Relaxed point defects in Ba2Ru7O18 (P-1)

Each is one defect in a periodic cell, named by the atoms that it adds and removes. Nearby atoms may have rearranged, and its site needn't be the most stable one. Unless it was free, the lattice is the bulk crystal's, which may come from another functional.

One interstitial H atom (Ba4HO36Ru14, net moment 0.8 μB), relaxed in r2SCAN with the lattice free:
55
Lattice="-3.1051 6.4534 0.0127 3.147 5.7428 7.4491 10.5343 18.7057 7.4076" pbc="T T T"
Ru -3.098 6.456 0.016
Ba -0.034 4.37 0.915
O -1.019 9.149 1.436
Ru 0.436 10.245 2.243
Ru 1.834 7.054 2.353
O -0.094 6.74 2.555
O 2.067 5.061 2.89
Ru -1.526 7.977 2.854
O 1.662 11.115 3.322
O 4.005 9.428 3.603
O -0.251 9.208 3.862
O 2.116 7.559 4.111
Ru 5.24 10.695 4.583
O 1.702 13.602 4.581
O 3.827 11.872 4.981
Ru 1.937 11.651 5.096
Ru 3.329 8.444 5.207
O -0.039 11.512 5.591
O 3.572 18.018 5.572
O 2.088 9.79 5.742
O 5.771 16.291 5.723
O 4.773 9.499 6.031
Ba 3.787 14.317 6.508
O 2.929 7.532 6.809
O 6.617 14.035 6.796
O 1.957 12.232 6.928
O 5.652 18.726 6.893
Ru 6.837 12.228 7.44
O 4.931 12.193 7.992
O 8.63 18.689 7.963
O 3.974 16.873 8.063
O 7.65 23.366 8.068
Ba 6.788 16.606 8.378
O 5.802 21.402 8.854
O 4.798 14.629 9.153
O 8.49 21.123 9.151
O 6.991 12.886 9.309
O 10.665 19.365 9.296
Ru 7.25 22.464 9.674
Ru 8.638 19.26 9.791
O 6.737 19.01 9.911
O 8.867 17.287 10.303
Ru 5.332 20.195 10.286
O 8.448 23.354 10.779
O 10.852 21.656 11.013
O 6.562 21.47 11.282
H 10.659 24.759 11.451
O 8.915 19.791 11.559
Ru 12.158 22.864 11.985
O 8.495 25.854 11.994
O 10.686 24.263 12.316
Ru 8.685 23.881 12.533
Ru 10.135 20.682 12.63
O 11.589 21.794 13.439
Ba 10.607 26.566 14.011

One Ru vacancy (Ba8O72Ru27, net moment 4 μB), relaxed in r2SCAN:
107
Lattice="3.1464 5.7348 7.4152 7.3147 0.7916 -7.4766 5.3043 8.7671 -22.3781" pbc="T T T"
Ru 12.617 9.57 -29.824
O 12.574 10.157 -28.054
O 11.058 10.633 -25.778
Ru 12.358 11.457 -24.736
O 13.707 12.596 -23.832
O 11.857 10.613 -23.061
O 7.149 8.829 -22.868
O 10.212 8.763 -21.849
Ba 12.012 13.137 -21.499
O 10.077 11.177 -20.643
O 12.273 9.456 -20.549
O 8.398 9.066 -19.966
Ru 10.118 9.342 -20.015
O 14.1 13.878 -19.569
O 10.456 7.376 -19.494
O 6.333 6.986 -19.06
O 12.392 11.746 -18.813
O 8.206 11.78 -18.474
O 10.437 9.868 -18.242
Ru 9.943 6.518 -17.791
Ru 13.637 13.015 -17.834
O 6.389 9.399 -17.658
O 8.53 7.686 -17.421
Ru 10.332 13.955 -17.359
O 12.217 14.218 -17.423
Ru 6.624 7.505 -17.295
Ru 11.717 10.749 -17.226
O 4.62 7.364 -16.809
O 6.78 5.602 -16.665
O 10.491 12.141 -16.692
O 9.459 5.319 -16.358
O 13.167 11.845 -16.399
Ba 8.485 10.15 -15.973
O 11.357 9.839 -15.611
O 6.682 7.993 -15.435
Ru 4.779 8.032 -14.924
O 9.636 8.031 -14.421
O 8.664 12.667 -14.358
O 4.968 6.207 -14.28
Ba 7.803 5.925 -14.015
Ba 11.494 12.438 -14.042
O 6.842 10.716 -13.526
O 9.517 10.457 -13.23
O 11.679 8.699 -13.085
Ru 4.598 5.294 -12.681
Ru 8.291 11.796 -12.722
Ru 9.654 8.594 -12.598
O 7.763 8.332 -12.457
O 9.913 6.624 -12.058
Ru 6.369 9.518 -12.108
O 5.828 6.176 -11.605
O 11.834 10.984 -11.358
O 8.156 4.494 -11.328
O 3.911 4.297 -11.07
O 7.605 10.811 -11.113
O 9.924 9.104 -10.833
O 5.864 8.675 -10.382
Ru 9.412 5.768 -10.341
O 8.008 6.945 -9.988
Ru 6.115 6.699 -9.845
Ru 11.145 9.992 -9.751
Ru 7.465 3.5 -9.714
O 4.081 6.59 -9.357
O 6.252 4.847 -9.202
O 8.932 4.567 -8.931
Ba 4.254 2.88 -8.417
Ba 7.941 9.361 -8.422
O 10.765 9.068 -8.158
O 7.081 2.628 -8.095
O 6.132 7.258 -8.024
Ru 4.227 7.251 -7.486
O 9.101 7.243 -6.96
O 4.417 5.459 -6.828
Ba 7.312 5.029 -6.452
O 6.285 9.962 -6.066
O 2.585 3.475 -6.038
O 5.262 3.173 -5.792
O 8.962 9.681 -5.795
O 11.126 7.954 -5.618
Ru 4.04 4.542 -5.229
Ru 5.43 1.327 -5.148
Ru 9.102 7.826 -5.147
O 3.53 1.131 -5.011
O 7.207 7.584 -5.016
Ru 2.101 2.282 -4.609
O 9.342 5.864 -4.622
Ru 5.8 8.758 -4.641
O 5.31 5.406 -4.181
O 7.555 3.886 -3.767
O 3.376 3.544 -3.627
O 9.39 8.352 -3.382
O 1.624 1.407 -2.893
Ru 8.874 4.972 -2.925
O 5.3 7.888 -2.931
O 7.444 6.227 -2.495
Ru 5.608 5.903 -2.389
O 3.549 5.826 -1.9
O 5.729 4.113 -1.754
Ba 3.754 2.13 -0.932
O 5.587 6.545 -0.579
Ru 3.698 6.476 -0.017
O 8.541 6.449 0.4
O 3.945 4.739 0.659
O 2.198 2.827 1.254
Ru 3.438 3.703 2.204
O 4.796 4.696 3.267
O 3.018 5.125 5.557

One interstitial He atom (Ba4HeO36Ru14), relaxed in r2SCAN with the lattice free:
55
Lattice="-3.0989 6.4641 -0.0037 3.15 5.7371 7.4954 10.5155 18.7185 7.4408" pbc="T T T"
Ba -0.03 4.396 0.903
O -1.036 9.19 1.387
Ru 0.422 10.257 2.204
Ru 1.828 7.055 2.314
O -0.092 6.817 2.422
Ru -1.518 7.985 2.818
O 2.045 5.075 2.872
O 1.648 11.124 3.307
O 4.01 9.448 3.624
O -0.265 9.282 3.777
O 2.203 7.568 4.037
He 0.232 7.332 4.552
Ru 5.246 10.707 4.609
O 1.714 13.612 4.555
O 3.838 11.894 4.971
Ru 1.938 11.623 5.076
Ru 3.323 8.431 5.205
O -0.09 11.516 5.59
O 3.602 18.039 5.564
O 2.082 9.77 5.721
O 5.777 16.277 5.73
O 4.761 9.509 6.041
Ba 3.775 14.303 6.522
O 2.922 7.51 6.811
O 6.644 14.02 6.789
Ba 7.401 20.825 6.791
O 1.943 12.205 6.902
O 5.651 18.715 6.899
Ru 3.747 18.696 7.444
Ru 3.145 5.728 7.476
O 4.934 12.208 7.988
O 8.617 18.681 8.017
O 3.954 16.913 8.095
O 7.639 23.386 8.117
Ba 6.791 16.6 8.382
O 5.796 21.432 8.914
O 4.81 14.65 9.157
O 8.489 21.129 9.219
O 6.999 12.893 9.33
O 10.656 19.373 9.303
Ru 7.26 22.49 9.74
Ru 8.639 19.264 9.847
O 6.733 19.02 9.943
Ru 5.335 20.207 10.338
O 8.893 17.302 10.392
O 8.5 23.351 10.81
O 10.823 21.653 11.062
O 6.585 21.474 11.326
O 8.911 19.792 11.603
Ru 12.092 22.912 12.044
O 8.486 25.83 11.973
O 10.667 24.015 12.468
Ru 8.778 23.867 12.569
Ru 10.156 20.666 12.674
O 11.634 21.695 13.478

One interstitial Mg atom (Ba8MgO72Ru28), relaxed in r2SCAN with the lattice free:
109
Lattice="-3.1367 -5.7206 -7.4221 -10.4649 -18.7174 -7.3311 -13.5618 -0.0153 0.0404" pbc="T T T"
O -25.113 -21.75 -13.316
O -18.332 -21.737 -13.336
O -15.648 -22.008 -13.065
O -22.435 -22.047 -13.008
Ru -23.658 -20.68 -12.51
Ru -16.878 -20.663 -12.539
O -18.356 -19.391 -11.888
O -11.572 -19.377 -11.901
O -22.42 -19.799 -11.44
O -15.641 -19.809 -11.441
O -20.085 -21.504 -11.129
O -13.301 -21.507 -11.146
O -13.904 -15.181 -10.951
O -20.631 -15.147 -10.961
O -11.538 -16.868 -10.668
O -18.265 -16.976 -10.58
Ru -18.826 -20.235 -10.153
Ru -12.044 -20.234 -10.179
O -15.55 -17.36 -10.196
O -22.379 -17.295 -10.218
Ru -15.171 -13.734 -10.196
Ru -8.393 -13.709 -10.225
O -20.231 -19.051 -9.793
O -13.446 -19.056 -9.798
O -16.572 -12.549 -9.808
O -9.79 -12.519 -9.848
Ru -22.131 -19.28 -9.681
Ru -15.342 -19.315 -9.677
Ru -11.69 -12.779 -9.738
Ru -18.477 -12.74 -9.676
Ru -10.296 -15.983 -9.602
Ru -16.915 -16.126 -9.449
O -13.719 -12.875 -9.253
O -24.163 -19.356 -9.207
O -17.377 -19.389 -9.181
O -20.499 -12.859 -9.226
O -18.338 -14.69 -9.103
O -11.524 -14.629 -9.077
O -8.832 -14.912 -8.799
O -15.595 -14.95 -8.724
Ba -13.478 -16.634 -8.275
Ba -16.62 -10.096 -8.293
Ba -9.866 -10.119 -8.311
Ba -20.3 -16.648 -8.204
O -10.668 -16.88 -7.998
O -13.798 -10.426 -8.005
O -7.015 -10.425 -8.016
O -22.12 -18.693 -7.862
O -15.345 -18.711 -7.855
O -18.441 -12.195 -7.864
O -11.681 -12.2 -7.912
O -17.492 -16.934 -7.833
Ru -10.468 -18.699 -7.354
Ru -13.583 -12.23 -7.372
Ru -9.915 -5.75 -7.388
Ru -20.361 -12.235 -7.33
O -16.453 -7.531 -6.869
O -5.037 -5.738 -6.887
O -15.503 -12.27 -6.838
O -8.701 -12.249 -6.831
O -11.824 -5.772 -6.84
O -20.146 -14.038 -6.697
O -13.367 -14.024 -6.726
O -9.715 -7.569 -6.745
Ba -13.644 -7.816 -6.498
Ba -6.904 -7.816 -6.467
Ba -17.325 -14.369 -6.409
Ba -10.516 -14.331 -6.432
O -18.35 -9.515 -5.978
O -11.55 -9.537 -5.944
O -8.859 -9.821 -5.665
O -15.607 -9.774 -5.599
O -3.006 -5.06 -5.562
O -13.445 -11.606 -5.476
O -6.663 -11.574 -5.489
O -9.782 -5.108 -5.495
Ru -17.029 -8.338 -5.254
Ru -10.087 -8.466 -5.14
Ru -5.041 -5.134 -5.066
Ru -15.467 -11.725 -5.026
Ru -8.693 -11.67 -5.005
Ru -11.814 -5.185 -5.021
O -17.372 -11.916 -4.894
O -10.593 -11.93 -4.895
O -13.713 -5.414 -4.909
O -6.936 -5.394 -4.944
Ru -8.338 -4.215 -4.564
Ru -18.773 -10.731 -4.506
Ru -11.99 -10.741 -4.517
O -11.566 -7.17 -4.484
O -4.832 -7.09 -4.546
Ru -15.118 -4.23 -4.549
O -8.844 -7.581 -4.074
O -15.68 -7.489 -4.122
O -6.479 -9.268 -3.791
O -13.314 -9.318 -3.741
Mg -15.404 -9.372 -3.64
O -13.859 -2.961 -3.573
O -7.082 -2.943 -3.596
O -11.524 -4.666 -3.262
O -4.741 -4.64 -3.301
O -15.589 -5.074 -2.814
O -8.811 -5.072 -2.842
Ru -10.286 -3.784 -2.192
Ru -3.505 -3.787 -2.204
O -11.509 -2.418 -1.694
O -4.734 -2.441 -1.677
O -8.831 -2.715 -1.386
O -2.051 -2.712 -1.406

One interstitial B atom (BBa8O72Ru28, net moment 0.7 μB), relaxed in r2SCAN with the lattice free:
109
Lattice="-3.1351 -5.7242 -7.4474 -10.4942 -18.7085 -7.3576 -13.545 -0.0572 0.0685" pbc="T T T"
O -18.313 -21.763 -13.384
O -25.123 -21.784 -13.302
O -22.427 -22.067 -13.163
O -15.631 -22.031 -13.083
Ru -23.702 -20.67 -12.611
Ru -16.867 -20.688 -12.563
O -11.622 -19.357 -11.959
O -18.352 -19.411 -11.897
O -22.49 -19.758 -11.538
O -15.635 -19.808 -11.483
O -20.078 -21.554 -11.199
O -13.245 -21.509 -11.173
O -20.665 -15.216 -10.954
O -13.879 -15.17 -11
O -18.32 -16.924 -10.656
O -11.537 -16.873 -10.701
O -15.613 -17.307 -10.254
Ru -18.857 -20.264 -10.21
Ru -12.103 -20.174 -10.197
O -22.366 -17.325 -10.19
Ru -15.164 -13.741 -10.231
Ru -8.4 -13.728 -10.248
O -9.792 -12.535 -9.865
Ru -22.212 -19.264 -9.754
O -20.278 -19.108 -9.847
O -13.47 -18.972 -9.84
O -16.577 -12.581 -9.85
Ru -15.367 -19.295 -9.72
Ru -18.471 -12.838 -9.721
Ru -11.689 -12.806 -9.748
Ru -17.082 -16.029 -9.592
Ru -10.321 -15.99 -9.605
O -13.723 -12.89 -9.253
O -17.406 -19.406 -9.235
O -24.204 -19.344 -9.189
O -20.498 -12.918 -9.235
O -18.322 -14.695 -9.082
O -11.549 -14.654 -9.069
O -15.634 -14.948 -8.8
O -8.867 -14.92 -8.804
Ba -20.302 -16.652 -8.304
Ba -13.536 -16.614 -8.278
Ba -9.811 -10.123 -8.331
O -6.982 -10.411 -8.061
O -17.458 -16.952 -7.989
O -10.654 -16.911 -7.99
O -13.89 -10.444 -7.998
Ba -16.806 -10.319 -8.002
O -22.129 -18.846 -7.896
O -15.361 -18.713 -7.892
O -18.463 -12.31 -7.877
O -11.699 -12.179 -7.939
Ru -17.267 -18.753 -7.363
Ru -13.591 -12.226 -7.375
Ru -6.828 -12.234 -7.403
O -11.845 -5.846 -6.979
O -5.018 -5.75 -6.892
O -20.124 -14.109 -6.801
O -15.485 -12.309 -6.786
O -8.721 -12.234 -6.849
O -9.691 -7.547 -6.772
O -13.356 -14.045 -6.707
O -16.466 -7.597 -6.728
Ba -6.858 -7.82 -6.501
Ba -17.324 -14.413 -6.402
Ba -10.534 -14.318 -6.434
Ba -13.662 -7.943 -6.412
O -11.527 -9.519 -5.957
O -18.33 -9.548 -5.917
O -8.85 -9.805 -5.683
O -15.639 -9.859 -5.6
O -9.776 -5.097 -5.555
O -2.98 -5.079 -5.564
O -13.445 -11.592 -5.478
O -6.68 -11.58 -5.518
Ru -10.067 -8.453 -5.154
Ru -11.83 -5.216 -5.211
Ru -16.863 -8.484 -5.101
Ru -5.005 -5.174 -5.063
Ru -15.471 -11.716 -4.964
Ru -8.699 -11.662 -5.015
O -13.706 -5.515 -5.026
O -6.901 -5.432 -4.955
O -17.379 -11.946 -4.876
O -10.597 -11.906 -4.899
Ru -15.092 -4.33 -4.556
Ru -8.31 -4.246 -4.603
Ru -18.782 -10.759 -4.486
Ru -11.998 -10.725 -4.52
O -4.778 -7.151 -4.525
O -11.528 -7.128 -4.491
O -8.83 -7.599 -4.063
O -15.62 -7.606 -4.04
O -13.285 -9.297 -3.758
O -6.517 -9.281 -3.768
O -7.066 -2.986 -3.593
O -13.683 -3.044 -3.442
O -4.695 -4.663 -3.307
O -11.778 -4.504 -3.255
B -12.433 -3.343 -2.953
O -8.824 -5.141 -2.876
O -15.523 -5.128 -2.777
Ru -10.124 -3.885 -2.162
Ru -3.46 -3.785 -2.222
O -11.795 -2.617 -1.963
O -4.704 -2.432 -1.704
O -2.03 -2.682 -1.403
O -8.864 -2.747 -1.342
Ru -13.53 -0.073 0.058

One interstitial Co atom (Ba8CoO72Ru28, net moment 0.5 μB), relaxed in r2SCAN with the lattice free:
109
Lattice="-3.1368 -5.7284 -7.4396 -10.4469 -18.739 -7.3586 -13.5139 -0.0236 0.027" pbc="T T T"
O -25.053 -21.776 -13.369
O -18.283 -21.769 -13.372
O -22.378 -22.07 -13.052
O -15.597 -22.035 -13.112
Ru -23.602 -20.702 -12.56
Ru -16.828 -20.7 -12.576
O -18.308 -19.408 -11.922
O -11.56 -19.393 -11.937
O -22.362 -19.824 -11.487
O -15.607 -19.833 -11.474
O -20.031 -21.537 -11.165
O -13.287 -21.525 -11.181
Co -18.499 -15.114 -11.093
O -20.467 -15.18 -11.004
O -13.932 -15.19 -10.989
O -11.505 -16.884 -10.696
O -18.303 -16.915 -10.609
Ru -18.774 -20.274 -10.183
Ru -12.028 -20.25 -10.217
O -15.545 -17.375 -10.225
O -22.272 -17.323 -10.239
Ru -15.161 -13.732 -10.22
Ru -8.355 -13.724 -10.235
O -9.758 -12.529 -9.885
O -20.176 -19.092 -9.825
O -13.421 -19.069 -9.831
Ru -11.652 -12.816 -9.779
O -16.533 -12.529 -9.825
Ru -22.071 -19.317 -9.724
Ru -15.316 -19.333 -9.708
Ru -18.436 -12.732 -9.7
Ru -10.24 -16.015 -9.637
Ru -16.87 -16.133 -9.471
O -24.098 -19.385 -9.252
O -13.694 -12.911 -9.294
O -17.341 -19.407 -9.211
O -18.345 -14.727 -9.245
O -20.44 -12.863 -9.248
O -11.481 -14.655 -9.119
O -8.793 -14.933 -8.818
O -15.573 -14.944 -8.735
Ba -16.583 -10.101 -8.39
Ba -13.441 -16.64 -8.312
Ba -9.85 -10.147 -8.323
Ba -20.253 -16.69 -8.247
O -10.638 -16.9 -8.024
O -11.657 -12.225 -7.951
O -13.782 -10.446 -8.029
O -7 -10.43 -8.039
O -22.056 -18.737 -7.898
O -15.304 -18.737 -7.885
O -17.43 -16.945 -7.86
O -18.378 -12.233 -7.885
Ru -10.448 -18.713 -7.391
Ru -13.555 -12.258 -7.412
Ru -6.785 -12.221 -7.376
Ru -9.889 -5.759 -7.404
O -15.477 -12.273 -6.879
O -16.433 -7.56 -6.901
O -11.796 -5.772 -6.862
O -5.033 -5.741 -6.909
O -13.339 -14.05 -6.752
O -8.683 -12.255 -6.838
O -9.7 -7.58 -6.764
O -20.074 -14.056 -6.73
Ba -10.489 -14.334 -6.467
Ba -13.599 -7.819 -6.516
Ba -6.896 -7.839 -6.482
Ba -17.273 -14.413 -6.39
O -18.278 -9.563 -6.036
O -11.545 -9.549 -5.967
O -8.853 -9.828 -5.675
O -2.995 -5.074 -5.581
O -13.418 -11.637 -5.516
O -6.646 -11.569 -5.496
O -15.532 -9.791 -5.496
O -9.752 -5.118 -5.512
Ru -16.987 -8.366 -5.299
Ru -10.09 -8.471 -5.156
Ru -15.424 -11.781 -5.061
Ru -5.02 -5.147 -5.085
Ru -8.687 -11.668 -5.01
O -6.914 -5.412 -4.961
Ru -11.78 -5.188 -5.039
O -17.32 -11.988 -4.941
O -10.583 -11.954 -4.906
O -13.676 -5.419 -4.935
O -4.794 -7.113 -4.572
Ru -15.075 -4.233 -4.578
Ru -8.309 -4.232 -4.573
Ru -18.689 -10.771 -4.549
Ru -11.986 -10.756 -4.547
O -11.567 -7.178 -4.515
O -15.553 -7.587 -4.154
O -8.827 -7.6 -4.096
O -13.388 -9.314 -3.767
O -6.399 -9.291 -3.801
O -13.819 -2.969 -3.597
O -7.049 -2.955 -3.609
O -11.491 -4.681 -3.275
O -4.731 -4.648 -3.317
O -8.777 -5.089 -2.853
O -15.545 -5.093 -2.843
Ru -10.25 -3.804 -2.202
Ru -3.51 -3.782 -2.215
O -11.476 -2.436 -1.709
O -4.737 -2.445 -1.68
O -8.798 -2.73 -1.394
O -2.054 -2.713 -1.418

One interstitial Ag atom (AgBa8O72Ru28, net moment 1 μB), relaxed in r2SCAN with the lattice free:
109
Lattice="-3.1578 -5.7821 -7.4801 -10.6015 -18.8252 -7.4314 -13.6157 -0.1054 0.0934" pbc="T T T"
O -18.503 -21.904 -13.456
O -22.732 -22.237 -13.157
O -15.829 -22.205 -13.158
O -25.492 -21.698 -13.176
Ru -17.045 -20.842 -12.635
Ru -23.858 -20.845 -12.546
O -18.5 -19.555 -11.97
O -11.654 -19.431 -11.923
O -22.553 -19.998 -11.545
O -15.816 -19.957 -11.547
O -20.265 -21.688 -11.256
O -13.508 -21.623 -11.219
O -13.975 -15.299 -11.087
O -20.821 -15.388 -10.961
O -18.34 -17.026 -10.769
O -11.662 -16.957 -10.798
Ru -19.011 -20.422 -10.266
Ru -12.233 -20.348 -10.269
O -22.573 -17.528 -10.257
O -15.679 -17.44 -10.335
Ru -8.472 -13.853 -10.29
Ru -15.253 -13.844 -10.307
O -20.429 -19.241 -9.896
O -13.631 -19.165 -9.901
O -16.676 -12.681 -9.91
O -9.882 -12.668 -9.909
Ru -22.33 -19.522 -9.78
Ru -15.53 -19.423 -9.786
Ru -18.58 -12.956 -9.758
Ru -11.787 -12.905 -9.824
Ru -17.08 -16.14 -9.678
Ru -10.437 -16.117 -9.698
O -17.572 -19.529 -9.291
O -13.816 -12.991 -9.327
O -24.396 -19.639 -9.217
O -20.619 -13.102 -9.233
O -18.326 -14.79 -9.123
O -11.639 -14.751 -9.148
O -15.667 -15.059 -8.861
O -8.943 -15.094 -8.862
Ba -20.058 -16.733 -8.821
Ba -9.95 -10.229 -8.386
Ba -13.647 -16.763 -8.326
Ba -16.756 -10.257 -8.292
O -17.508 -17.052 -8.066
O -10.876 -17.081 -8.121
O -13.903 -10.558 -8.095
O -7.098 -10.512 -8.094
O -15.508 -18.86 -7.959
O -11.792 -12.302 -8
O -22.346 -19.144 -7.913
O -18.582 -12.381 -7.922
Ru -3.253 -5.92 -7.463
Ru -17.417 -18.857 -7.405
Ru -20.486 -12.409 -7.356
Ru -13.692 -12.345 -7.435
Ag -22.207 -17.239 -7.201
O -15.6 -12.372 -6.857
O -8.78 -12.323 -6.883
O -11.887 -5.786 -6.918
O -5.112 -5.848 -6.889
O -13.495 -14.135 -6.765
O -16.555 -7.773 -6.784
O -9.787 -7.596 -6.796
O -20.301 -14.179 -6.685
Ba -10.746 -14.297 -6.485
Ba -13.726 -8.028 -6.468
Ba -6.93 -7.906 -6.494
Ba -17.439 -14.452 -6.437
O -11.589 -9.605 -6.022
O -18.428 -9.64 -5.895
O -15.699 -9.93 -5.712
O -8.92 -9.869 -5.743
O -13.526 -11.664 -5.553
O -6.73 -11.617 -5.567
O -9.846 -5.135 -5.573
O -3.071 -5.147 -5.551
Ru -10.143 -8.526 -5.196
Ru -15.555 -11.755 -5.051
Ru -8.764 -11.723 -5.068
Ru -16.967 -8.59 -5.092
Ru -11.902 -5.245 -5.083
Ru -5.069 -5.233 -5.055
O -10.668 -11.988 -4.957
O -6.981 -5.474 -4.96
O -17.457 -12.002 -4.867
O -13.805 -5.459 -4.912
Ru -12.064 -10.796 -4.586
O -11.621 -7.224 -4.553
Ru -8.385 -4.291 -4.602
Ru -18.907 -10.861 -4.493
O -4.831 -7.192 -4.512
Ru -15.238 -4.314 -4.425
O -8.914 -7.65 -4.104
O -15.743 -7.725 -4.026
O -13.329 -9.347 -3.809
O -6.577 -9.329 -3.8
O -7.127 -3.023 -3.61
O -13.946 -3.05 -3.495
O -11.579 -4.746 -3.328
O -4.793 -4.694 -3.3
O -8.872 -5.152 -2.891
O -15.709 -5.208 -2.767
Ru -10.354 -3.878 -2.232
Ru -3.581 -3.793 -2.203
O -11.588 -2.552 -1.73
O -4.81 -2.458 -1.683
O -8.905 -2.801 -1.411
O -2.123 -2.727 -1.402

One interstitial S atom (Ba8O72Ru28S, net moment 2 μB), relaxed in r2SCAN with the lattice free:
109
Lattice="-3.2103 -5.7506 -7.4591 -10.6337 -18.7985 -7.4135 -13.6666 -0.0557 -0.0191" pbc="T T T"
O -18.522 -21.761 -13.456
O -22.94 -22.363 -13.425
O -25.514 -21.777 -13.429
O -15.883 -22.114 -13.137
Ru -24.072 -20.721 -12.623
Ru -17.084 -20.728 -12.631
O -18.575 -19.459 -11.977
O -11.761 -19.414 -11.944
O -22.736 -19.998 -11.572
O -15.825 -19.881 -11.543
O -20.308 -21.635 -11.222
O -13.549 -21.533 -11.223
O -20.944 -15.276 -11.111
O -14.074 -15.333 -11.052
O -18.567 -16.983 -10.772
O -11.722 -16.94 -10.79
O -22.684 -17.427 -10.393
Ru -19.069 -20.326 -10.271
O -15.827 -17.435 -10.307
Ru -8.565 -13.778 -10.324
Ru -12.251 -20.292 -10.199
Ru -15.391 -13.92 -10.23
O -16.781 -12.676 -9.967
O -20.499 -19.157 -9.945
Ru -18.69 -12.911 -9.859
O -9.988 -12.615 -9.946
Ru -22.399 -19.414 -9.813
Ru -15.562 -19.405 -9.785
O -13.675 -19.113 -9.834
Ru -11.893 -12.9 -9.791
Ru -17.298 -16.161 -9.671
Ru -10.49 -16.081 -9.701
O -20.75 -13.017 -9.365
O -24.436 -19.515 -9.308
O -17.601 -19.477 -9.319
O -13.906 -13.002 -9.29
O -18.503 -14.749 -9.213
O -11.721 -14.739 -9.146
O -9.046 -14.987 -8.893
O -15.863 -15.121 -8.799
Ba -20.576 -16.58 -8.697
Ba -16.879 -10.233 -8.425
Ba -9.963 -10.222 -8.422
Ba -13.707 -16.706 -8.335
O -10.868 -16.992 -8.097
O -13.934 -10.488 -8.052
O -7.119 -10.499 -8.1
O -22.417 -18.758 -8.031
O -17.739 -17.054 -8.043
O -18.666 -12.328 -8.031
O -11.829 -12.272 -7.99
O -15.597 -18.807 -7.933
Ru -17.457 -18.843 -7.464
Ru -20.576 -12.394 -7.466
Ru -10.629 -18.778 -7.414
Ru -13.743 -12.297 -7.432
O -12.188 -5.741 -7.062
O -8.807 -12.352 -6.893
O -15.65 -12.335 -6.899
O -5.117 -5.762 -6.907
O -20.306 -14.172 -6.846
O -13.503 -14.077 -6.783
O -16.66 -7.584 -6.83
O -9.916 -7.563 -6.769
Ba -17.487 -14.382 -6.549
Ba -10.692 -14.37 -6.531
Ba -6.952 -7.856 -6.505
Ba -13.86 -8.088 -6.428
O -18.514 -9.585 -6.062
O -11.66 -9.638 -6.014
O -15.833 -9.892 -5.765
O -8.952 -9.89 -5.792
O -9.649 -5.119 -5.662
S -12.45 -5.037 -5.743
O -6.762 -11.635 -5.578
O -3.1 -5.033 -5.608
O -13.607 -11.645 -5.535
O -13.846 -5.426 -5.362
Ru -10.196 -8.605 -5.212
Ru -17.054 -8.519 -5.245
Ru -15.655 -11.738 -5.078
Ru -8.804 -11.73 -5.084
Ru -5.064 -5.166 -5.081
O -17.566 -11.986 -4.99
O -10.704 -12.003 -4.955
O -6.968 -5.437 -4.924
Ru -18.991 -10.807 -4.648
Ru -12.127 -10.84 -4.569
O -11.698 -7.346 -4.555
O -4.836 -7.16 -4.562
Ru -15.378 -4.153 -4.601
Ru -8.287 -4.187 -4.614
Ru -10.938 -5.605 -4.361
O -15.776 -7.656 -4.185
O -8.989 -7.674 -4.113
O -13.398 -9.419 -3.803
O -6.603 -9.316 -3.845
O -14.095 -2.966 -3.583
O -7.115 -2.915 -3.593
O -4.774 -4.68 -3.304
O -11.778 -4.548 -3.124
O -15.705 -5.155 -2.91
O -9.085 -5.207 -2.947
Ru -3.538 -3.815 -2.212
Ru -10.322 -3.739 -2.128
O -4.778 -2.457 -1.68
O -11.533 -2.398 -1.619
O -8.807 -2.735 -1.38
O -2.101 -2.721 -1.385
